Relaxed surfaces of Zn2NiTi3O9 (P-3)

Miller indices refer to the conventional cell with roughly a = 5.1 Å, c = 13.9 Å. A slab's termination, or an adsorbate's site, needn't be the most stable one. Unless it was free, the lattice is the bulk crystal's, which may come from another functional.

A (0001) slab (2 Ni, 18 O, 6 Ti and 4 Zn atoms, net moment 4 μB), relaxed in r2SCAN with the first 10 atoms held:
30
Lattice="5.0563 0 0 -2.5282 4.3789 0 0 0 27.7661" pbc="T T F"
Zn 2.528 1.46 11.991
O 0.696 1.383 12.827
O -1.679 3.084 12.827
O 0.982 4.29 12.827
Ti 0 2.919 13.619
Ti 0 0 14.231
O -0.723 1.538 15.027
O 1.558 2.984 15.027
O -0.835 4.236 15.027
Ni 2.528 1.46 15.981
Zn 0 0 7.945
O 0.884 1.623 8.198
O -1.565 2.802 8.198
O 0.681 4.333 8.198
Ti 2.528 1.46 9.034
Ti 0 2.919 9.502
O 1.816 0.056 10.384
O 4.1 1.545 10.384
O 1.669 2.778 10.384
Zn 0 0 11.262
Ni 0 2.919 16.412
O 3.368 0.124 17.387
O 0.951 1.4 17.387
O 3.265 2.855 17.387
Ti 0 0 18.247
Ti 2.528 1.46 18.764
O 1.556 0.117 19.57
O 4.177 1.289 19.57
O 1.852 2.973 19.57
Zn 0 2.919 19.778

A (10-14) slab (8 Ni, 72 O, 24 Ti and 16 Zn atoms, net moment 16 μB), relaxed in r2SCAN:
120
Lattice="5.0563 0 0 0 22.3106 0 0 0 25.4299" pbc="T T F"
O 3.488 5.858 7.408
O 3.494 20.698 7.405
O 3.506 13.306 7.489
O 4.316 1.106 8.095
O 0.746 4.746 8.087
O 4.326 8.565 8.119
O 0.764 12.212 8.126
O 0.745 19.59 8.137
O 4.318 15.953 8.225
Ti 4.793 6.79 8.366
Ti 4.792 21.642 8.358
Zn 4.917 3.064 8.542
Ti 4.822 14.194 8.477
Ni 4.947 17.877 8.524
Zn 4.939 10.526 8.599
Ti 2.356 5.294 8.699
Ti 2.363 20.147 8.708
Ti 2.383 12.706 8.763
O 1.563 7.122 8.886
O 1.562 21.978 8.861
Zn 2.561 1.355 8.97
Zn 2.572 8.812 8.996
O 3.084 3.49 9.118
O 1.621 14.547 9.069
Ni 2.555 16.325 9.059
O 3.138 18.331 9.126
O 3.107 10.925 9.168
O 3.979 6.255 9.913
O 3.972 21.122 9.908
O 4.021 13.618 10.008
O 0.942 17.219 10.048
O 0.944 2.331 10.065
O 0.975 9.776 10.1
O 1.774 5.067 10.778
O 1.758 12.476 10.84
O 1.78 19.936 10.778
O 3.334 1.41 10.908
O 3.362 8.85 10.928
O 3.306 16.268 10.907
Ti 2.493 3.373 11.048
Ti 2.519 10.81 11.127
Ni 2.487 14.395 11.102
Ti 2.495 18.245 11.068
Zn 2.543 7.027 11.293
Zn 2.534 21.895 11.291
Zn 5.015 5.49 11.483
Zn 5.012 20.358 11.47
Ti 5.037 1.812 11.583
Ti 0.004 9.236 11.6
Ti 5.024 16.669 11.569
Ni 5.033 13.007 11.654
O 4.164 3.699 11.792
O 4.218 11.148 11.846
O 4.165 18.568 11.794
O 0.695 0.099 11.888
O 0.708 7.526 11.908
O 0.694 14.971 11.878
O 1.501 2.785 12.564
O 1.556 10.179 12.629
O 1.493 17.651 12.559
O 3.501 13.816 12.801
O 3.563 6.344 12.87
O 3.555 21.209 12.866
O 4.361 1.586 13.542
O 4.349 16.468 13.522
O 0.891 5.426 13.636
O 4.362 9.024 13.552
O 0.839 12.846 13.583
O 0.893 20.296 13.638
Ni 0.024 10.987 13.776
Ti 5.053 14.758 13.83
Ti 0.019 22.183 13.847
Ti 0.032 7.325 13.861
Zn 0.042 18.505 13.947
Zn 0.045 3.636 13.96
Zn 2.523 2.1 14.139
Zn 2.513 16.968 14.137
Ni 2.569 9.599 14.328
Ti 2.537 13.185 14.303
Ti 2.561 5.75 14.362
Ti 2.563 20.622 14.382
O 1.722 0.274 14.522
O 1.75 7.726 14.523
O 1.694 15.144 14.502
O 3.298 11.519 14.59
O 3.276 4.059 14.652
O 3.282 18.928 14.652
O 4.082 14.219 15.33
O 4.114 6.776 15.381
O 1.036 10.376 15.421
O 4.112 21.663 15.365
O 1.084 2.872 15.522
O 1.077 17.739 15.516
O 1.918 5.663 16.304
O 1.949 13.07 16.262
O 1.972 20.504 16.312
Ni 2.501 7.67 16.371
O 3.435 9.447 16.36
Zn 2.484 15.183 16.434
Zn 2.496 0.329 16.46
O 3.494 16.872 16.544
O 3.494 2.017 16.569
Ti 2.693 3.848 16.722
Ti 2.673 11.289 16.667
Ti 2.7 18.701 16.731
Zn 0.117 13.468 16.831
Ni 0.109 6.118 16.906
Zn 0.139 20.93 16.888
Ti 0.234 9.801 16.953
Ti 0.264 2.353 17.072
Ti 0.264 17.205 17.064
O 0.738 8.042 17.205
O 0.74 0.578 17.335
O 4.311 4.405 17.293
O 4.293 11.783 17.304
O 0.73 15.43 17.311
O 4.311 19.249 17.343
O 1.551 10.688 17.94
O 1.563 3.297 18.025
O 1.568 18.137 18.022

A (10-13) slab (8 Ni, 72 O, 24 Ti and 16 Zn atoms, net moment 16 μB), relaxed in r2SCAN with the first 50 atoms held:
120
Lattice="5.0563 0 0 2.5282 19.0668 0 0 0 28.7455" pbc="T T F"
O 6.602 12.524 11.874
O 4.359 18.888 11.906
Zn 2.528 1.934 11.999
Ti 5.056 4.12 12.063
O 4.221 6.048 12.079
O 5.91 15.343 12.439
Zn 5.056 0.383 12.538
Ti 5.056 17.243 12.455
O 0.696 2.488 12.631
O 3.499 8.812 12.586
O 4.36 11.51 12.941
O 1.558 5.185 12.986
Zn 5.056 13.615 13.033
Ti 2.528 15.821 13.117
O 6.731 17.722 13.132
O 5.891 7.95 13.493
Ti 5.056 9.878 13.509
Zn 2.528 12.063 13.572
O 3.511 1.474 13.697
O 3.226 14.177 13.666
O 4.334 4.189 14.035
Ni 5.056 6.154 13.997
O 4.079 16.889 14.008
Ti 2.528 8.428 14.145
O 1.679 10.338 14.174
O 0.85 0.643 14.572
Ti 5.056 2.552 14.601
Ni 2.528 4.827 14.749
O 3.251 6.792 14.711
O 6.033 13.158 14.737
O 4.074 9.507 15.048
O 6.887 15.871 15.08
Ti 2.528 1.103 15.237
Zn 2.528 17.984 15.173
O 1.693 3.031 15.253
O 3.382 12.326 15.613
Ti 2.528 14.226 15.628
Zn 5.056 16.433 15.712
O 0.97 5.795 15.759
O 5.753 18.537 15.805
O 1.832 8.493 16.115
O 4.086 2.168 16.16
Zn 2.528 10.598 16.207
Ti 5.056 12.804 16.291
O 4.203 14.705 16.306
O 3.363 4.933 16.666
Ti 2.528 6.861 16.682
Zn 5.056 9.046 16.746
O 5.754 11.16 16.84
O 3.511 17.524 16.871
O 3.455 7.319 7.421
O 4.148 9.956 7.719
O 5.815 6.409 8.167
Ti 4.781 8.402 8.236
O 3.533 0.142 8.447
Ni 2.563 10.516 8.543
O 4.38 2.886 8.729
Ti 2.353 7.01 8.767
O 1.563 8.875 8.834
Zn 4.938 4.869 8.896
Ti 4.861 1.186 9.255
O 3.334 18.261 9.252
O 6.261 11.807 9.417
Zn 2.601 3.322 9.53
O 3.106 5.334 9.451
O 1.629 1.626 9.772
O 1.945 14.628 9.773
Ti 4.959 18.85 9.822
O 3.988 8.106 9.87
Zn 2.466 16.688 9.958
O 3.419 10.982 10.266
Ti 2.453 12.961 10.346
O 5.661 17.091 10.435
O 0.966 4.416 10.528
Zn 5.203 15.063 10.517
Ni 2.492 9.065 10.813
O 4.263 13.363 10.804
O 4.037 0.875 10.856
O 1.741 7.152 10.872
Ti 5.107 11.42 10.87
Ti 2.524 5.574 11.417
O 3.364 3.634 11.454
O 5.787 9.809 11.511
Ni 5.032 7.827 11.574
O 3.503 16.148 11.578
O 1.798 1.172 17.235
Ni 2.553 3.154 17.171
O 6.61 13.9 17.167
Ti 5.061 5.407 17.329
O 4.22 7.346 17.292
Ni 5.093 1.916 17.933
O 0.787 3.829 17.874
O 3.547 10.106 17.89
O 5.85 16.684 17.941
Ti 5.005 18.628 17.876
O 1.562 6.565 18.217
Zn 4.909 14.984 18.228
O 4.452 12.956 18.311
Ti 2.604 17.087 18.399
O 4.165 -0.001 18.479
Zn 2.59 13.359 18.787
O 3.597 2.874 18.875
Ti 5.154 11.198 18.923
O 5.955 9.355 18.973
O 3.111 15.419 18.972
Zn 4.983 7.659 19.215
O 4.478 5.647 19.295
O 3.852 18.24 19.329
Ti 2.724 9.795 19.49
O 1.722 11.786 19.494
Zn 2.646 6.111 19.849
O 0.965 2.106 19.912
Ti 5.232 3.971 19.979
O 3.204 8.095 20.017
Ni 5.021 0.465 20.202
O 4.052 10.839 20.298
Ti 2.804 2.579 20.51
O 1.769 4.572 20.579
O 3.437 1.024 21.027
O 4.129 3.662 21.325
